Relaxed crystal structures

Cu2Mo2O5 (R-3m), relaxed in r2SCAN:
{"group": "R-3m", "cell": {"a": 2.848, "c": 43.833}, "sites": [["Cu", "6c", 0, 0, 0.362], ["Mo", "6c", 0, 0, 0.231], ["O", "3a", 0, 0, 0], ["O", "6c", 0, 0, 0.407], ["O", "6c", 0, 0, 0.4627]]}

Cu2Mo2O5 (Pmma), relaxed in r2SCAN:
{"group": "Pmma", "cell": {"a": 3.79, "b": 3.78, "c": 64.096}, "sites": [["Mo", "2e", 0.25, 0, 0.021], ["Mo", "2e", 0.25, 0, 0.0789], ["O", "2e", 0.25, 0, 0.05], ["O", "2f", 0.25, 0.5, 0.0207], ["O", "2f", 0.25, 0.5, 0.0793], ["O", "2e", 0.25, 0, 0.9875], ["O", "2e", 0.25, 0, 0.9125], ["Mo", "2e", 0.25, 0, 0.879], ["Mo", "2e", 0.25, 0, 0.8212], ["O", "2e", 0.25, 0, 0.8501], ["O", "2f", 0.25, 0.5, 0.8794], ["O", "2f", 0.25, 0.5, 0.8208], ["O", "2e", 0.25, 0, 0.1124], ["O", "2e", 0.25, 0, 0.1874], ["Mo", "2e", 0.25, 0, 0.2208], ["Mo", "2e", 0.25, 0, 0.2785], ["O", "2e", 0.25, 0, 0.2499], ["O", "2f", 0.25, 0.5, 0.2206], ["O", "2f", 0.25, 0.5, 0.2793], ["O", "2e", 0.25, 0, 0.7877], ["O", "2e", 0.25, 0, 0.7129], ["Mo", "2e", 0.25, 0, 0.6797], ["Mo", "2e", 0.25, 0, 0.6215], ["O", "2e", 0.25, 0, 0.6515], ["O", "2f", 0.25, 0.5, 0.6804], ["O", "2f", 0.25, 0.5, 0.6196], ["O", "2e", 0.25, 0, 0.3138], ["O", "2e", 0.25, 0, 0.3798], ["Cu", "2e", 0.25, 0, 0.4113], ["Cu", "2f", 0.25, 0.5, 0.5884], ["Cu", "2e", 0.25, 0, 0.5638], ["Cu", "2f", 0.25, 0.5, 0.437], ["Cu", "2e", 0.25, 0, 0.462], ["Cu", "2f", 0.25, 0.5, 0.5381], ["Cu", "2e", 0.25, 0, 0.5128], ["Cu", "2f", 0.25, 0.5, 0.4873]]}

Cu2Mo2O5 (P-1), relaxed in r2SCAN:
{"group": "P-1", "cell": {"a": 31.612, "b": 4.905, "c": 5.366, "alpha": 90, "beta": 88.85, "gamma": 87.5}, "sites": [["Mo", "2i", 0.0354, 0.9796, 0.0988], ["Mo", "2i", 0.0354, 0.5006, 0.5988], ["Mo", "2i", 0.1194, 0.9684, 0.4151], ["Mo", "2i", 0.1194, 0.4645, 0.9151], ["Mo", "2i", 0.2314, 0.9375, 0.3482], ["Mo", "2i", 0.2314, 0.4324, 0.8484], ["Mo", "2i", 0.3169, 0.9052, 0.6678], ["Mo", "2i", 0.317, 0.4168, 0.1678], ["O", "2i", 0.0178, 0.2944, 0.3057], ["O", "2i", 0.0178, 0.1956, 0.8057], ["O", "2i", 0.0582, 0.6618, 0.9152], ["O", "2i", 0.0582, 0.8055, 0.4152], ["O", "2i", 0.0937, 0.2874, 0.5944], ["O", "2i", 0.0937, 0.1599, 0.0944], ["O", "2i", 0.1304, 0.6736, 0.1866], ["O", "2i", 0.1304, 0.7531, 0.6866], ["O", "2i", 0.1753, 0.0691, 0.3823], ["O", "2i", 0.1753, 0.3323, 0.8822], ["O", "2i", 0.22, 0.6491, 0.5804], ["O", "2i", 0.2199, 0.7272, 0.0804], ["O", "2i", 0.2562, 0.242, 0.1649], ["O", "2i", 0.2562, 0.1138, 0.6649], ["O", "2i", 0.2919, 0.6056, 0.8524], ["O", "2i", 0.292, 0.7302, 0.3517], ["O", "2i", 0.3296, 0.2041, 0.4402], ["O", "2i", 0.3295, 0.1107, 0.9399], ["O", "2i", 0.3686, 0.7479, 0.6199], ["O", "2i", 0.3689, 0.5425, 0.1193], ["Cu", "2i", 0.4195, 0.1452, 0.3879], ["Cu", "2i", 0.4151, 0.6479, 0.3756], ["Cu", "2i", 0.4195, 0.1465, 0.8894], ["Cu", "2i", 0.4149, 0.6479, 0.8774], ["Cu", "2i", 0.4718, 0.8794, 0.1273], ["Cu", "2i", 0.4721, 0.3854, 0.1293], ["Cu", "2i", 0.4719, 0.8801, 0.6294], ["Cu", "2i", 0.4717, 0.3841, 0.6276]]}

Cu2Mo2O5 (C2/m), relaxed in r2SCAN:
{"group": "C2/m", "cell": {"a": 11.648, "b": 2.817, "c": 6.355, "beta": 100.34}, "sites": [["Mo", "4i", 0.849, 0, 0.0668], ["O", "2a", 0, 0, 0], ["O", "4i", 0.3129, 0, 0.8222], ["O", "4i", 0.6014, 0, 0.7062], ["Cu", "4i", 0.3505, 0, 0.5534]]}

Cu2Mo2O5 (Pmma), relaxed in r2SCAN:
{"group": "Pmma", "cell": {"a": 3.805, "b": 3.829, "c": 62.494}, "sites": [["Mo", "2e", 0.25, 0, 0.0206], ["Mo", "2e", 0.25, 0, 0.0797], ["O", "2e", 0.25, 0, 0.0496], ["O", "2e", 0.25, 0, 0.9851], ["O", "2f", 0.25, 0.5, 0.0198], ["O", "2f", 0.25, 0.5, 0.0831], ["O", "2e", 0.25, 0, 0.9199], ["Mo", "2f", 0.25, 0.5, 0.1184], ["Mo", "2f", 0.25, 0.5, 0.1775], ["O", "2f", 0.25, 0.5, 0.1485], ["O", "2e", 0.25, 0, 0.115], ["O", "2f", 0.25, 0.5, 0.882], ["O", "2f", 0.25, 0.5, 0.8168], ["O", "2e", 0.25, 0, 0.1783], ["Mo", "2f", 0.25, 0.5, 0.7815], ["Mo", "2f", 0.25, 0.5, 0.7224], ["O", "2f", 0.25, 0.5, 0.7522], ["O", "2f", 0.25, 0.5, 0.2131], ["O", "2e", 0.25, 0, 0.782], ["O", "2e", 0.25, 0, 0.7177], ["O", "2f", 0.25, 0.5, 0.278], ["Mo", "2e", 0.25, 0, 0.6819], ["Mo", "2e", 0.25, 0, 0.6225], ["O", "2e", 0.25, 0, 0.6532], ["O", "2f", 0.25, 0.5, 0.6876], ["O", "2e", 0.25, 0, 0.3169], ["O", "2f", 0.25, 0.5, 0.6212], ["O", "2e", 0.25, 0, 0.3793], ["Cu", "2e", 0.25, 0, 0.4111], ["Cu", "2f", 0.25, 0.5, 0.5892], ["Cu", "2e", 0.25, 0, 0.5641], ["Cu", "2f", 0.25, 0.5, 0.4368], ["Cu", "2e", 0.25, 0, 0.4618], ["Cu", "2f", 0.25, 0.5, 0.5382], ["Cu", "2e", 0.25, 0, 0.5129], ["Cu", "2f", 0.25, 0.5, 0.4872]]}

Cu2Mo2O5 (P2/m), relaxed in r2SCAN:
{"group": "P2/m", "cell": {"a": 3.894, "b": 3.78, "c": 61.812, "beta": 89.1}, "sites": [["Mo", "2m", 0.2565, 0, 0.017], ["O", "2m", 0.7553, 0, 0.0171], ["O", "2n", 0.2544, 0.5, 0.0168], ["O", "2m", 0.2495, 0, 0.0487], ["Mo", "2m", 0.2417, 0, 0.0775], ["O", "2n", 0.2413, 0.5, 0.0787], ["O", "2m", 0.74, 0, 0.0846], ["Mo", "2m", 0.7315, 0, 0.1201], ["O", "2n", 0.7319, 0.5, 0.1187], ["O", "2m", 0.2333, 0, 0.1126], ["O", "2m", 0.7235, 0, 0.1486], ["Mo", "2m", 0.7253, 0, 0.1811], ["O", "2n", 0.7348, 0.5, 0.1805], ["O", "2m", 0.2286, 0, 0.1818], ["Mo", "2m", 0.3113, 0, 0.2142], ["O", "2n", 0.3016, 0.5, 0.2148], ["O", "2m", 0.8078, 0, 0.2135], ["O", "2m", 0.3134, 0, 0.2467], ["Mo", "2m", 0.3059, 0, 0.2751], ["O", "2n", 0.3054, 0.5, 0.2768], ["O", "2m", 0.8041, 0, 0.2825], ["Mo", "2m", 0.7958, 0, 0.317], ["O", "2n", 0.796, 0.5, 0.3162], ["O", "2m", 0.2971, 0, 0.3115], ["O", "2m", 0.7884, 0, 0.3463], ["Mo", "2m", 0.7807, 0, 0.3771], ["O", "2n", 0.7802, 0.5, 0.379], ["O", "2m", 0.2803, 0, 0.3786], ["Cu", "2m", 0.2724, 0, 0.4106], ["Cu", "2n", 0.7721, 0.5, 0.4112], ["Cu", "2m", 0.766, 0, 0.436], ["Cu", "2n", 0.2658, 0.5, 0.4367], ["Cu", "2m", 0.2596, 0, 0.4618], ["Cu", "2n", 0.7595, 0.5, 0.4617], ["Cu", "2m", 0.7532, 0, 0.4871], ["Cu", "2n", 0.2532, 0.5, 0.4873]]}

Cu2Mo2O5 (P-1), relaxed in r2SCAN:
{"group": "P-1", "cell": {"a": 33.001, "b": 4.936, "c": 5.312, "alpha": 90.02, "beta": 89.29, "gamma": 87.43}, "sites": [["Mo", "2i", 0.0405, 0.9909, 0.1664], ["Mo", "2i", 0.0405, 0.4848, 0.6662], ["Mo", "2i", 0.1478, 0.9566, 0.0896], ["Mo", "2i", 0.1478, 0.4549, 0.5895], ["Mo", "2i", 0.2275, 0.9328, 0.4188], ["Mo", "2i", 0.2275, 0.4311, 0.9189], ["Mo", "2i", 0.3364, 0.89, 0.3624], ["Mo", "2i", 0.3366, 0.4177, 0.8629], ["O", "2i", 0.0179, 0.3153, 0.3373], ["O", "2i", 0.0179, 0.1741, 0.8373], ["O", "2i", 0.0511, 0.6895, 0.939], ["O", "2i", 0.0511, 0.7799, 0.4391], ["O", "2i", 0.094, 0.0874, 0.1268], ["O", "2i", 0.0941, 0.3562, 0.6266], ["O", "2i", 0.1372, 0.6639, 0.3131], ["O", "2i", 0.1372, 0.7539, 0.8131], ["O", "2i", 0.1707, 0.2676, 0.9212], ["O", "2i", 0.1707, 0.1299, 0.4212], ["O", "2i", 0.2063, 0.6176, 0.5868], ["O", "2i", 0.2063, 0.7588, 0.0869], ["O", "2i", 0.2391, 0.2237, 0.192], ["O", "2i", 0.2391, 0.1329, 0.692], ["O", "2i", 0.2838, 0.8107, 0.3835], ["O", "2i", 0.2836, 0.5204, 0.8835], ["O", "2i", 0.3329, 0.1845, 0.5858], ["O", "2i", 0.3327, 0.1239, 0.0869], ["O", "2i", 0.361, 0.6104, 0.1447], ["O", "2i", 0.3608, 0.6807, 0.6451], ["Cu", "2i", 0.4198, 0.6471, 0.1332], ["Cu", "2i", 0.4198, 0.6483, 0.6329], ["Cu", "2i", 0.4215, 0.1456, 0.1284], ["Cu", "2i", 0.4217, 0.1476, 0.6305], ["Cu", "2i", 0.4727, 0.8815, 0.376], ["Cu", "2i", 0.4732, 0.3835, 0.3776], ["Cu", "2i", 0.4731, 0.8802, 0.8779], ["Cu", "2i", 0.4728, 0.3843, 0.8765]]}

Mo2O5 (C2/c), relaxed in r2SCAN:
{"group": "C2/c", "cell": {"a": 12.717, "b": 4.812, "c": 5.392, "beta": 101.5}, "sites": [["Mo", "8f", 0.1417, 0.2461, 0.2833], ["O", "4e", 0, 0.126, 0.25], ["O", "8f", 0.1127, 0.544, 0.4975], ["O", "8f", 0.2049, 0.9325, 0.1388]]}

Cu2Mo2O5 (Pmm2), relaxed in r2SCAN:
{"group": "Pmm2", "cell": {"a": 3.759, "b": 3.774, "c": 65.009}, "sites": [["Cu", "1a", 0, 0, 0], ["Cu", "1a", 0, 0, 0.05], ["Cu", "1a", 0, 0, 0.1004], ["Cu", "1a", 0, 0, 0.1511], ["Cu", "1b", 0, 0.5, 0.025], ["Cu", "1b", 0, 0.5, 0.0752], ["Cu", "1b", 0, 0.5, 0.1256], ["Cu", "1b", 0, 0.5, 0.1748], ["Cu", "1c", 0.5, 0, 0.0243], ["Cu", "1c", 0.5, 0, 0.0751], ["Cu", "1c", 0.5, 0, 0.1256], ["Cu", "1c", 0.5, 0, 0.1768], ["Cu", "1d", 0.5, 0.5, 0.0499], ["Cu", "1d", 0.5, 0.5, 0.1004], ["Cu", "1d", 0.5, 0.5, 0.151], ["Cu", "1d", 0.5, 0.5, 0.9998], ["Mo", "1a", 0, 0, 0.2756], ["Mo", "1a", 0, 0, 0.3325], ["Mo", "1a", 0, 0, 0.4735], ["Mo", "1a", 0, 0, 0.5305], ["Mo", "1a", 0, 0, 0.6716], ["Mo", "1a", 0, 0, 0.7286], ["Mo", "1a", 0, 0, 0.8695], ["Mo", "1a", 0, 0, 0.9263], ["Mo", "1c", 0.5, 0, 0.233], ["Mo", "1c", 0.5, 0, 0.3745], ["Mo", "1c", 0.5, 0, 0.4315], ["Mo", "1c", 0.5, 0, 0.5725], ["Mo", "1c", 0.5, 0, 0.6296], ["Mo", "1c", 0.5, 0, 0.7706], ["Mo", "1c", 0.5, 0, 0.8276], ["Mo", "1c", 0.5, 0, 0.968], ["O", "1a", 0, 0, 0.2413], ["O", "1a", 0, 0, 0.3038], ["O", "1a", 0, 0, 0.3656], ["O", "1a", 0, 0, 0.4403], ["O", "1a", 0, 0, 0.502], ["O", "1a", 0, 0, 0.5637], ["O", "1a", 0, 0, 0.6384], ["O", "1a", 0, 0, 0.7001], ["O", "1a", 0, 0, 0.7618], ["O", "1a", 0, 0, 0.8366], ["O", "1a", 0, 0, 0.8984], ["O", "1a", 0, 0, 0.9667], ["O", "1b", 0, 0.5, 0.275], ["O", "1b", 0, 0.5, 0.3328], ["O", "1b", 0, 0.5, 0.4731], ["O", "1b", 0, 0.5, 0.5309], ["O", "1b", 0, 0.5, 0.6712], ["O", "1b", 0, 0.5, 0.729], ["O", "1b", 0, 0.5, 0.8695], ["O", "1b", 0, 0.5, 0.9279], ["O", "1c", 0.5, 0, 0.2062], ["O", "1c", 0.5, 0, 0.267], ["O", "1c", 0.5, 0, 0.3413], ["O", "1c", 0.5, 0, 0.403], ["O", "1c", 0.5, 0, 0.4647], ["O", "1c", 0.5, 0, 0.5393], ["O", "1c", 0.5, 0, 0.6011], ["O", "1c", 0.5, 0, 0.6628], ["O", "1c", 0.5, 0, 0.7374], ["O", "1c", 0.5, 0, 0.7991], ["O", "1c", 0.5, 0, 0.8609], ["O", "1c", 0.5, 0, 0.9361], ["O", "1d", 0.5, 0.5, 0.2351], ["O", "1d", 0.5, 0.5, 0.3741], ["O", "1d", 0.5, 0.5, 0.4319], ["O", "1d", 0.5, 0.5, 0.5722], ["O", "1d", 0.5, 0.5, 0.6299], ["O", "1d", 0.5, 0.5, 0.7703], ["O", "1d", 0.5, 0.5, 0.828], ["O", "1d", 0.5, 0.5, 0.9689]]}

Cu2Mo2O5 (Pmma), relaxed in r2SCAN:
{"group": "Pmma", "cell": {"a": 3.785, "b": 7.528, "c": 64.901}, "sites": [["Cu", "2e", 0.25, 0, 0.4368], ["Cu", "2e", 0.25, 0, 0.4873], ["Cu", "2e", 0.25, 0, 0.5377], ["Cu", "2e", 0.25, 0, 0.5869], ["Cu", "2f", 0.25, 0.5, 0.4368], ["Cu", "2f", 0.25, 0.5, 0.4873], ["Cu", "2f", 0.25, 0.5, 0.5377], ["Cu", "2f", 0.25, 0.5, 0.5869], ["Cu", "4k", 0.25, 0.25, 0.4111], ["Cu", "4k", 0.25, 0.25, 0.4622], ["Cu", "4k", 0.25, 0.25, 0.5126], ["Cu", "4k", 0.25, 0.25, 0.5631], ["Mo", "2e", 0.25, 0, 0.0557], ["Mo", "2e", 0.25, 0, 0.1132], ["Mo", "2e", 0.25, 0, 0.2552], ["Mo", "2e", 0.25, 0, 0.3123], ["Mo", "2f", 0.25, 0.5, 0.0587], ["Mo", "2f", 0.25, 0.5, 0.1155], ["Mo", "2f", 0.25, 0.5, 0.2552], ["Mo", "2f", 0.25, 0.5, 0.3122], ["Mo", "4k", 0.25, 0.2472, 0.1562], ["Mo", "4k", 0.25, 0.2498, 0.2133], ["Mo", "4k", 0.25, 0.25, 0.3548], ["Mo", "4k", 0.25, 0.253, 0.016], ["O", "2e", 0.25, 0, 0.0205], ["O", "2e", 0.25, 0, 0.0848], ["O", "2e", 0.25, 0, 0.1472], ["O", "2e", 0.25, 0, 0.2221], ["O", "2e", 0.25, 0, 0.284], ["O", "2e", 0.25, 0, 0.3465], ["O", "2e", 0.25, 0, 0.6872], ["O", "2e", 0.25, 0, 0.745], ["O", "2e", 0.25, 0, 0.8864], ["O", "2e", 0.25, 0, 0.9452], ["O", "2f", 0.25, 0.5, 0.0162], ["O", "2f", 0.25, 0.5, 0.0861], ["O", "2f", 0.25, 0.5, 0.1476], ["O", "2f", 0.25, 0.5, 0.2221], ["O", "2f", 0.25, 0.5, 0.2839], ["O", "2f", 0.25, 0.5, 0.3465], ["O", "2f", 0.25, 0.5, 0.6872], ["O", "2f", 0.25, 0.5, 0.745], ["O", "2f", 0.25, 0.5, 0.8847], ["O", "2f", 0.25, 0.5, 0.9428], ["O", "4k", 0.25, 0.2453, 0.1228], ["O", "4k", 0.25, 0.2484, 0.1847], ["O", "4k", 0.25, 0.2479, 0.9835], ["O", "4k", 0.25, 0.2486, 0.8442], ["O", "4k", 0.25, 0.25, 0.2464], ["O", "4k", 0.25, 0.25, 0.3207], ["O", "4k", 0.25, 0.2501, 0.3816], ["O", "4k", 0.25, 0.25, 0.6473], ["O", "4k", 0.25, 0.25, 0.7864], ["O", "4k", 0.25, 0.2602, 0.0477]]}

Cu2Mo2O5 (Pmma), relaxed in r2SCAN+rVV10:
{"group": "Pmma", "cell": {"a": 3.782, "b": 3.776, "c": 63.888}, "sites": [["Mo", "2e", 0.25, 0, 0.0211], ["Mo", "2e", 0.25, 0, 0.079], ["O", "2e", 0.25, 0, 0.0501], ["O", "2f", 0.25, 0.5, 0.0207], ["O", "2f", 0.25, 0.5, 0.0794], ["O", "2e", 0.25, 0, 0.9875], ["O", "2e", 0.25, 0, 0.9124], ["Mo", "2e", 0.25, 0, 0.8788], ["Mo", "2e", 0.25, 0, 0.8208], ["O", "2e", 0.25, 0, 0.8498], ["O", "2f", 0.25, 0.5, 0.8792], ["O", "2f", 0.25, 0.5, 0.8205], ["O", "2e", 0.25, 0, 0.1126], ["O", "2e", 0.25, 0, 0.1878], ["Mo", "2e", 0.25, 0, 0.2212], ["Mo", "2e", 0.25, 0, 0.2791], ["O", "2e", 0.25, 0, 0.2504], ["O", "2f", 0.25, 0.5, 0.221], ["O", "2f", 0.25, 0.5, 0.2799], ["O", "2e", 0.25, 0, 0.7873], ["O", "2e", 0.25, 0, 0.7123], ["Mo", "2e", 0.25, 0, 0.6791], ["Mo", "2e", 0.25, 0, 0.6208], ["O", "2e", 0.25, 0, 0.6509], ["O", "2f", 0.25, 0.5, 0.6798], ["O", "2f", 0.25, 0.5, 0.619], ["O", "2e", 0.25, 0, 0.3144], ["O", "2e", 0.25, 0, 0.3804], ["Cu", "2e", 0.25, 0, 0.4119], ["Cu", "2f", 0.25, 0.5, 0.5879], ["Cu", "2e", 0.25, 0, 0.5634], ["Cu", "2f", 0.25, 0.5, 0.4374], ["Cu", "2e", 0.25, 0, 0.4623], ["Cu", "2f", 0.25, 0.5, 0.5378], ["Cu", "2e", 0.25, 0, 0.5127], ["Cu", "2f", 0.25, 0.5, 0.4874]]}

Cu2Mo2O5 (P-1), relaxed in r2SCAN:
{"group": "P-1", "cell": {"a": 30.789, "b": 4.995, "c": 5.427, "alpha": 89.99, "beta": 90.65, "gamma": 92.32}, "sites": [["Mo", "2i", 0.0421, 0.0185, 0.1605], ["Mo", "2i", 0.0421, 0.5026, 0.6605], ["Mo", "2i", 0.1135, 1.0198, 0.3728], ["Mo", "2i", 0.1135, 0.5369, 0.8728], ["Mo", "2i", 0.1988, 1.0506, 0.7165], ["Mo", "2i", 0.1989, 0.5492, 0.2164], ["Mo", "2i", 0.3151, 1.0853, 0.573], ["Mo", "2i", 0.3152, 0.5714, 0.0738], ["O", "2i", 0.0177, 0.3192, 0.3459], ["O", "2i", 0.0177, 0.1896, 0.8459], ["O", "2i", 0.0595, 0.7206, 0.9534], ["O", "2i", 0.0595, 0.8092, 0.4534], ["O", "2i", 0.0959, 0.3189, 0.5795], ["O", "2i", 0.0959, 0.229, 0.0795], ["O", "2i", 0.1367, 0.7136, 0.1899], ["O", "2i", 0.1367, 0.8546, 0.6899], ["O", "2i", 0.1734, 0.3526, 0.8819], ["O", "2i", 0.1734, 0.2342, 0.3819], ["O", "2i", 0.2082, 0.7497, 0.4891], ["O", "2i", 0.2082, 0.8544, 0.9894], ["O", "2i", 0.2532, 0.1726, 0.659], ["O", "2i", 0.2532, 0.4537, 0.1581], ["O", "2i", 0.3004, 0.7652, 0.8207], ["O", "2i", 0.3, 0.8856, 0.32], ["O", "2i", 0.3255, 0.3988, 0.4303], ["O", "2i", 0.3259, 0.2645, 0.93], ["O", "2i", 0.3721, 0.9954, 0.6131], ["O", "2i", 0.3721, 0.6907, 0.1175], ["Cu", "2i", 0.4178, 0.104, 0.3689], ["Cu", "2i", 0.4161, 0.5984, 0.3728], ["Cu", "2i", 0.4164, 0.1063, 0.8707], ["Cu", "2i", 0.417, 0.6085, 0.8677], ["Cu", "2i", 0.4729, 0.8691, 0.1253], ["Cu", "2i", 0.4709, 0.3655, 0.1189], ["Cu", "2i", 0.4731, 0.8633, 0.6212], ["Cu", "2i", 0.4711, 0.3732, 0.6274]]}

Cu2Mo2O5 (P21/c), relaxed in r2SCAN:
{"group": "P2_1/c", "cell": {"a": 30.464, "b": 4.81, "c": 5.632, "beta": 94.93}, "sites": [["Cu", "4e", 0.0142, 0.1019, 0.1906], ["Cu", "4e", 0.0439, 0.645, 0.0461], ["Cu", "4e", 0.0688, 0.106, 0.9031], ["Cu", "4e", 0.102, 0.5709, 0.7893], ["Mo", "4e", 0.1827, 0.0097, 0.8811], ["Mo", "4e", 0.2973, 0.4993, 0.5881], ["Mo", "4e", 0.3841, 0.0089, 0.7977], ["Mo", "4e", 0.4571, 0.5083, 0.1335], ["O", "4e", 0.1307, 0.1898, 0.8949], ["O", "4e", 0.1616, 0.7068, 0.7154], ["O", "4e", 0.203, 0.1989, 0.65], ["O", "4e", 0.2419, 0.6324, 0.5008], ["O", "4e", 0.2864, 0.2021, 0.3464], ["O", "4e", 0.324, 0.6954, 0.2747], ["O", "4e", 0.3599, 0.1882, 0.0901], ["O", "4e", 0.4028, 0.7131, 0.0253], ["O", "4e", 0.4387, 0.2141, 0.9052], ["O", "4e", 0.4827, 0.6947, 0.8443]]}
